Relaxed structures: MgS0.0625Te0.9375/Hg0.0625Mg0.9375Te on CdTe(001)

Each layer is strained to the substrate's lattice, and an alloy is one quasirandom cell.

A superlattice of the two layers (Hg2Mg46S2Te46), relaxed in r2SCAN:
96
Lattice="9.232 0 0 0 9.232 0 0 0 37.7645" pbc="T T T"
Mg 0.021 4.616 0.721
Mg 4.589 4.616 0.723
Mg 0.198 0 0.882
Mg 4.419 0 0.887
Te 6.926 0 2.231
S 2.308 0 2.281
Te 2.305 4.616 2.317
Te 6.923 4.616 2.27
Mg 2.308 2.116 3.678
Mg 2.308 7.115 3.677
Mg 6.925 2.291 3.821
Mg 6.924 6.941 3.821
Te 0.039 2.28 5.335
Te 4.577 2.279 5.335
Te 0.039 6.952 5.335
Te 4.577 6.953 5.334
Mg 9.228 0 6.95
Mg 0.017 4.616 6.904
Mg 4.599 4.616 6.904
Mg 4.618 0 6.95
Te 2.307 0 8.518
Te 6.924 0 8.529
Te 2.308 4.616 8.51
Te 6.924 4.616 8.519
Mg 2.306 2.31 10.089
Mg 6.925 2.291 10.135
Mg 2.306 6.923 10.089
Mg 6.925 6.941 10.135
Te 0.028 2.267 11.703
Te 4.588 2.266 11.699
Te 0.028 6.965 11.703
Te 4.588 6.966 11.699
Mg 0.016 4.616 13.215
Mg 4.591 4.616 13.205
Mg 0.191 0 13.365
Mg 4.427 0 13.362
Te 6.924 0 14.72
S 2.311 0 14.75
Te 2.308 4.616 14.796
Te 6.917 4.616 14.756
Mg 2.317 2.11 16.145
Mg 2.317 7.122 16.145
Mg 6.915 2.289 16.307
Mg 6.915 6.943 16.307
Te 0.048 2.319 17.786
Te 4.568 2.277 17.819
Te 0.048 6.913 17.785
Te 4.568 6.954 17.819
Hg 0 0 19.446
Mg 4.61 0 19.429
Mg 0.035 4.616 19.399
Mg 4.579 4.616 19.382
Te 2.311 4.616 21.022
Te 6.921 4.616 20.95
Te 2.349 0 21.077
Te 6.882 0 21.06
Mg 2.307 2.32 22.628
Mg 6.925 2.333 22.602
Mg 2.307 6.911 22.628
Mg 6.925 6.899 22.602
Te 4.623 2.315 24.207
Te 9.225 2.314 24.204
Te 4.623 6.917 24.207
Te 9.225 6.918 24.205
Mg 4.619 0 25.794
Mg 9.23 0 25.795
Mg 4.617 4.616 25.804
Mg 9.231 4.616 25.803
Te 2.309 0 27.391
Te 6.924 0 27.39
Te 2.309 4.616 27.39
Te 6.923 4.616 27.39
Mg 2.315 2.309 28.987
Mg 6.917 2.308 28.98
Mg 2.315 6.923 28.987
Mg 6.917 6.924 28.98
Te 4.621 2.319 30.584
Te 9.227 2.356 30.558
Te 4.621 6.913 30.584
Te 9.227 6.877 30.558
Mg 4.621 0 32.151
Hg 9.227 0 32.181
Mg 4.633 4.616 32.201
Mg 9.216 4.616 32.218
Te 2.353 0 33.785
Te 6.879 0 33.808
Te 2.312 4.616 33.77
Te 6.921 4.616 33.847
Mg 2.308 2.312 35.36
Mg 6.925 2.281 35.428
Mg 2.308 6.92 35.36
Mg 6.925 6.951 35.428
Te 0.036 2.259 36.982
Te 4.58 2.26 36.987
Te 0.036 6.973 36.982
Te 4.58 6.973 36.988
